Relaxed structures: CuAu(101) on BeAl2O4(100) (olivine structure)

The metal film is strained to fit the substrate, and the learned potential PET-MAD placed it. DFT then relaxed the substrate's upper half and the film's two nearest planes, with the rest of the film rigid.

The interface (32 Al, 28 Au, 16 Be, 28 Cu and 64 O atoms), relaxed in r2SCAN+rVV10:
168
Lattice="-5.464 0 0 0 -17.6619 0 0 0 27.7446" pbc="T T F"
O -2.651 -14.331 5.5
O -0.084 -14.332 5.5
Al -4.099 -13.517 5.519
O -2.651 -9.916 5.5
O -0.084 -9.916 5.5
Al -4.099 -9.101 5.519
O -2.651 -5.5 5.5
O -0.084 -5.501 5.5
Al -4.099 -4.686 5.519
O -2.651 -1.085 5.5
O -0.084 -1.085 5.5
Al -4.099 -0.271 5.519
Be -1.367 -13.578 6.069
Be -1.367 -9.162 6.069
Be -1.367 -4.747 6.069
Be -1.367 -0.331 6.069
O -1.367 -16.492 6.333
O -1.367 -12.077 6.333
O -1.367 -7.661 6.333
O -1.367 -3.246 6.333
O -4.099 -16.512 6.449
O -4.099 -12.097 6.449
O -4.099 -7.681 6.449
O -4.099 -3.266 6.449
Al -2.664 -15.483 7.04
Al -0.07 -15.483 7.04
Al -2.664 -11.068 7.04
Al -0.07 -11.068 7.04
Al -2.664 -6.652 7.04
Al -0.07 -6.652 7.04
Al -2.664 -2.237 7.04
Al -0.07 -2.237 7.04
O -1.367 -14.34 7.7
O -1.367 -9.924 7.7
O -1.367 -5.509 7.7
O -1.367 -1.093 7.7
O -4.099 -14.484 7.851
O -4.099 -10.069 7.851
O -4.099 -5.653 7.851
O -4.099 -1.238 7.851
Be -4.099 -17.36 8.078
Be -4.099 -12.945 8.078
Be -4.099 -8.529 8.078
Be -4.099 -4.114 8.078
O -5.369 -16.573 8.639
O -2.829 -16.573 8.639
O -5.369 -12.158 8.639
O -2.829 -12.158 8.639
O -5.369 -7.742 8.639
O -2.829 -7.742 8.639
O -5.369 -3.327 8.639
O -2.829 -3.327 8.639
Al -1.366 -17.638 9.202
Al -1.366 -13.223 9.202
Al -1.366 -8.807 9.202
Al -1.366 -4.392 9.202
Al -4.097 -15.422 9.636
Al -4.095 -11.011 9.647
Al -4.107 -6.595 9.643
Al -4.098 -2.178 9.636
O -2.636 -14.37 10.213
O -0.083 -14.364 10.21
O -2.648 -9.952 10.216
O -0.085 -9.959 10.219
O -2.652 -5.544 10.218
O -0.095 -5.533 10.219
O -2.65 -1.119 10.197
O -0.095 -1.13 10.198
Be -1.359 -15.159 10.814
Be -1.367 -10.742 10.82
Be -1.373 -6.325 10.819
Be -1.376 -1.908 10.808
O -1.365 -16.709 10.925
O -1.367 -7.876 10.943
O -1.383 -3.458 10.939
O -1.359 -12.297 10.956
O -4.12 -16.519 11.14
O -4.067 -12.105 11.178
O -4.128 -7.692 11.164
O -4.081 -3.271 11.158
Al -5.406 -13.27 11.788
Al -2.756 -13.274 11.798
Al -5.431 -8.842 11.8
Al -2.784 -8.835 11.788
Al -5.429 -4.405 11.789
Al -2.784 -4.421 11.784
Al -5.431 -0.016 11.757
Al -2.788 -0.011 11.759
O -1.379 -1.069 12.349
O -1.349 -14.341 12.39
O -1.373 -9.906 12.366
O -1.377 -5.462 12.387
O -4.082 -14.249 12.538
O -4.117 -0.981 12.518
O -4.104 -9.82 12.58
O -4.103 -5.386 12.556
Be -4.094 -15.769 12.682
Be -4.077 -11.35 12.709
Be -4.111 -6.91 12.697
Be -4.126 -2.493 12.7
O -2.782 -16.522 13.244
O -2.791 -7.635 13.243
O -5.435 -3.231 13.247
O -5.404 -16.512 13.341
O -5.396 -12.087 13.284
O -2.754 -12.083 13.38
O -5.431 -7.619 13.359
O -2.82 -3.169 13.412
Al -1.398 -15.581 13.616
Al -1.323 -11.115 13.6
Al -1.41 -6.677 13.619
Al -1.348 -2.271 13.59
Cu -4.938 -17.288 15.221
Cu -2.627 -12.512 15.454
Cu -5.419 -7.684 15.473
Cu -3.151 -2.818 15.492
Au -5.266 -12.622 15.642
Cu -4.033 -10.051 15.602
Au -4.499 -5.101 15.584
Au -2.147 -0.024 15.603
Au -2.755 -7.571 15.741
Cu -1.777 -5.117 15.719
Au -3.468 -15.01 15.754
Au -1.237 -10.02 15.801
Cu -0.855 -15.093 15.898
Au -0.334 -2.209 15.863
Au -3.823 -1.108 17.611
Au -4.534 -8.613 17.747
Cu -2.461 -16.253 17.811
Au -5.139 -16.241 17.786
Cu -4.25 -13.624 17.812
Au -1.498 -13.55 17.776
Cu -0.195 -11.194 17.841
Au -2.963 -11.116 17.758
Au -0.547 -6.13 17.755
Cu -3.314 -6.045 17.782
Cu -4.805 -3.663 17.774
Au -2.073 -3.531 17.785
Cu -1.831 -8.606 17.905
Cu -1.156 -0.947 17.877
Cu -4.045 -17.153 19.92
Au -1.313 -17.153 19.92
Au -2.874 -14.63 19.92
Cu -0.142 -14.63 19.92
Au -4.435 -12.107 19.92
Cu -1.703 -12.107 19.92
Cu -3.264 -9.584 19.92
Au -0.532 -9.584 19.92
Cu -4.825 -7.061 19.92
Au -2.093 -7.061 19.92
Au -3.654 -4.538 19.92
Cu -0.922 -4.538 19.92
Au -5.215 -2.015 19.92
Cu -2.483 -2.015 19.92
Au -4.409 -15.623 22.136
Cu -1.677 -15.623 22.136
Cu -3.238 -13.1 22.136
Au -0.506 -13.1 22.136
Cu -4.8 -10.577 22.136
Au -2.068 -10.577 22.136
Au -3.629 -8.053 22.136
Cu -0.897 -8.053 22.136
Au -5.19 -5.53 22.136
Cu -2.458 -5.53 22.136
Cu -4.019 -3.007 22.136
Au -1.287 -3.007 22.136
Au -2.848 -0.484 22.136
Cu -0.116 -0.484 22.136

The strained film alone (28 Au and 28 Cu atoms), relaxed in r2SCAN+rVV10:
56
Lattice="-5.464 0 0 0 -17.6619 0 0 0 27.7446" pbc="T T F"
Au -2.116 -17.613 15.637
Au -3.681 -15.108 15.634
Au -5.231 -12.581 15.64
Au -1.337 -10.071 15.628
Au -2.891 -7.539 15.636
Au -4.453 -5.039 15.634
Cu -4.931 -17.628 15.691
Cu -1.003 -15.187 15.692
Cu -2.563 -12.642 15.72
Cu -4.132 -10.133 15.715
Cu -0.231 -7.61 15.716
Cu -1.79 -5.055 15.711
Cu -3.306 -2.597 15.716
Au -0.504 -2.477 15.66
Cu -2.514 -16.151 17.782
Au -5.226 -16.119 17.813
Cu -4.057 -13.613 17.778
Au -1.317 -13.626 17.796
Au -2.876 -11.088 17.805
Cu -0.161 -11.091 17.776
Au -4.436 -8.567 17.802
Cu -1.717 -8.574 17.771
Cu -3.282 -6.044 17.779
Au -0.543 -6.048 17.796
Cu -4.819 -3.543 17.778
Au -2.073 -3.515 17.812
Au -3.695 -1.018 17.767
Cu -0.969 -0.985 17.786
Cu -4.045 -17.153 19.92
Au -1.313 -17.153 19.92
Au -2.874 -14.63 19.92
Cu -0.142 -14.63 19.92
Au -4.435 -12.107 19.92
Cu -1.703 -12.107 19.92
Cu -3.264 -9.584 19.92
Au -0.532 -9.584 19.92
Cu -4.825 -7.061 19.92
Au -2.093 -7.061 19.92
Au -3.654 -4.538 19.92
Cu -0.922 -4.538 19.92
Au -5.215 -2.015 19.92
Cu -2.483 -2.015 19.92
Au -4.409 -15.623 22.136
Cu -1.677 -15.623 22.136
Cu -3.238 -13.1 22.136
Au -0.506 -13.1 22.136
Cu -4.8 -10.577 22.136
Au -2.068 -10.577 22.136
Au -3.629 -8.053 22.136
Cu -0.897 -8.053 22.136
Au -5.19 -5.53 22.136
Cu -2.458 -5.53 22.136
Cu -4.019 -3.007 22.136
Au -1.287 -3.007 22.136
Au -2.848 -0.484 22.136
Cu -0.116 -0.484 22.136

The substrate's slab alone (32 Al, 16 Be and 64 O atoms), relaxed in r2SCAN+rVV10:
112
Lattice="-5.464 0 0 0 -17.6619 0 0 0 27.7446" pbc="T T F"
O -2.651 -14.331 5.5
O -0.084 -14.332 5.5
Al -4.099 -13.517 5.519
O -2.651 -9.916 5.5
O -0.084 -9.916 5.5
Al -4.099 -9.101 5.519
O -2.651 -5.5 5.5
O -0.084 -5.501 5.5
Al -4.099 -4.686 5.519
O -2.651 -1.085 5.5
O -0.084 -1.085 5.5
Al -4.099 -0.271 5.519
Be -1.367 -13.578 6.069
Be -1.367 -9.162 6.069
Be -1.367 -4.747 6.069
Be -1.367 -0.331 6.069
O -1.367 -16.492 6.333
O -1.367 -12.077 6.333
O -1.367 -7.661 6.333
O -1.367 -3.246 6.333
O -4.099 -16.512 6.449
O -4.099 -12.097 6.449
O -4.099 -7.681 6.449
O -4.099 -3.266 6.449
Al -2.664 -15.483 7.04
Al -0.07 -15.483 7.04
Al -2.664 -11.068 7.04
Al -0.07 -11.068 7.04
Al -2.664 -6.652 7.04
Al -0.07 -6.652 7.04
Al -2.664 -2.237 7.04
Al -0.07 -2.237 7.04
O -1.367 -14.34 7.7
O -1.367 -9.924 7.7
O -1.367 -5.509 7.7
O -1.367 -1.093 7.7
O -4.099 -14.484 7.851
O -4.099 -10.069 7.851
O -4.099 -5.653 7.851
O -4.099 -1.238 7.851
Be -4.099 -17.36 8.078
Be -4.099 -12.945 8.078
Be -4.099 -8.529 8.078
Be -4.099 -4.114 8.078
O -5.369 -16.573 8.639
O -2.829 -16.573 8.639
O -5.369 -12.158 8.639
O -2.829 -12.158 8.639
O -5.369 -7.742 8.639
O -2.829 -7.742 8.639
O -5.369 -3.327 8.639
O -2.829 -3.327 8.639
Al -1.366 -17.638 9.202
Al -1.366 -13.223 9.202
Al -1.366 -8.807 9.202
Al -1.366 -4.392 9.202
Al -4.099 -15.436 9.655
Al -4.099 -11.02 9.655
Al -4.099 -6.605 9.655
Al -4.099 -2.189 9.655
O -2.637 -14.367 10.2
O -0.097 -14.368 10.2
O -2.637 -9.952 10.2
O -0.097 -9.952 10.2
O -2.637 -5.537 10.2
O -0.097 -5.537 10.2
O -2.637 -1.121 10.2
O -0.097 -1.121 10.2
Be -1.367 -15.155 10.757
Be -1.367 -10.74 10.757
Be -1.367 -6.324 10.757
Be -1.367 -1.909 10.757
O -1.367 -16.694 10.988
O -1.367 -12.278 10.988
O -1.367 -7.863 10.988
O -1.367 -3.447 10.988
O -4.099 -16.553 11.142
O -4.099 -12.137 11.142
O -4.099 -7.722 11.142
O -4.099 -3.307 11.142
Al -5.397 -13.28 11.8
Al -2.801 -13.28 11.799
Al -5.397 -8.864 11.8
Al -2.801 -8.864 11.799
Al -5.397 -4.449 11.8
Al -2.801 -4.449 11.799
Al -5.397 -0.033 11.8
Al -2.801 -0.033 11.799
O -1.367 -14.307 12.392
O -1.367 -9.891 12.392
O -1.367 -5.476 12.392
O -1.367 -1.06 12.392
O -4.099 -14.289 12.505
O -4.099 -9.873 12.505
O -4.099 -5.458 12.505
O -4.099 -1.043 12.505
Be -4.099 -15.789 12.776
Be -4.099 -11.374 12.776
Be -4.099 -6.958 12.776
Be -4.099 -2.543 12.776
O -5.383 -16.543 13.341
O -2.815 -16.543 13.341
Al -1.367 -15.729 13.319
O -5.383 -12.128 13.341
O -2.815 -12.128 13.341
Al -1.367 -11.313 13.319
O -5.383 -7.712 13.341
O -2.815 -7.712 13.341
Al -1.367 -6.898 13.319
O -5.383 -3.297 13.341
O -2.815 -3.297 13.341
Al -1.367 -2.482 13.319

The strained film alone (28 Au and 28 Cu atoms), relaxed in r2SCAN+rVV10:
56
Lattice="-5.464 0 0 0 -17.6619 0 0 0 27.7446" pbc="T T F"
Cu -4.488 -17.482 15.823
Au -1.694 -17.426 15.764
Cu -0.586 -14.959 15.823
Au -3.255 -14.903 15.764
Au -4.816 -12.379 15.764
Cu -2.147 -12.436 15.823
Cu -3.708 -9.913 15.823
Au -0.913 -9.856 15.764
Cu -5.269 -7.389 15.823
Au -2.475 -7.333 15.764
Cu -1.366 -4.866 15.823
Au -4.036 -4.81 15.764
Cu -2.927 -2.343 15.823
Au -0.133 -2.287 15.764
Au -4.82 -15.937 17.919
Cu -2.096 -15.936 17.896
Cu -3.658 -13.413 17.896
Au -0.918 -13.413 17.919
Cu -5.219 -10.89 17.896
Au -2.479 -10.89 17.919
Au -4.04 -8.367 17.919
Cu -1.316 -8.367 17.896
Cu -2.877 -5.844 17.896
Au -0.137 -5.844 17.919
Cu -4.438 -3.321 17.896
Au -1.698 -3.321 17.919
Au -3.259 -0.798 17.919
Cu -0.535 -0.798 17.896
Cu -3.674 -16.97 20.038
Au -0.942 -16.97 20.038
Cu -5.235 -14.447 20.038
Au -2.503 -14.447 20.038
Au -4.064 -11.924 20.038
Cu -1.332 -11.924 20.038
Cu -2.893 -9.401 20.038
Au -0.161 -9.401 20.038
Cu -4.455 -6.878 20.038
Au -1.723 -6.878 20.038
Au -3.284 -4.354 20.038
Cu -0.552 -4.354 20.038
Au -4.845 -1.831 20.038
Cu -2.113 -1.831 20.038
Au -4.039 -15.44 22.254
Cu -1.307 -15.44 22.254
Cu -2.868 -12.916 22.254
Au -0.136 -12.917 22.254
Cu -4.429 -10.393 22.254
Au -1.697 -10.393 22.254
Au -3.258 -7.87 22.254
Cu -0.526 -7.87 22.254
Au -4.819 -5.347 22.254
Cu -2.087 -5.347 22.254
Cu -3.648 -2.824 22.254
Au -0.916 -2.824 22.254
Cu -5.21 -0.301 22.254
Au -2.478 -0.301 22.254
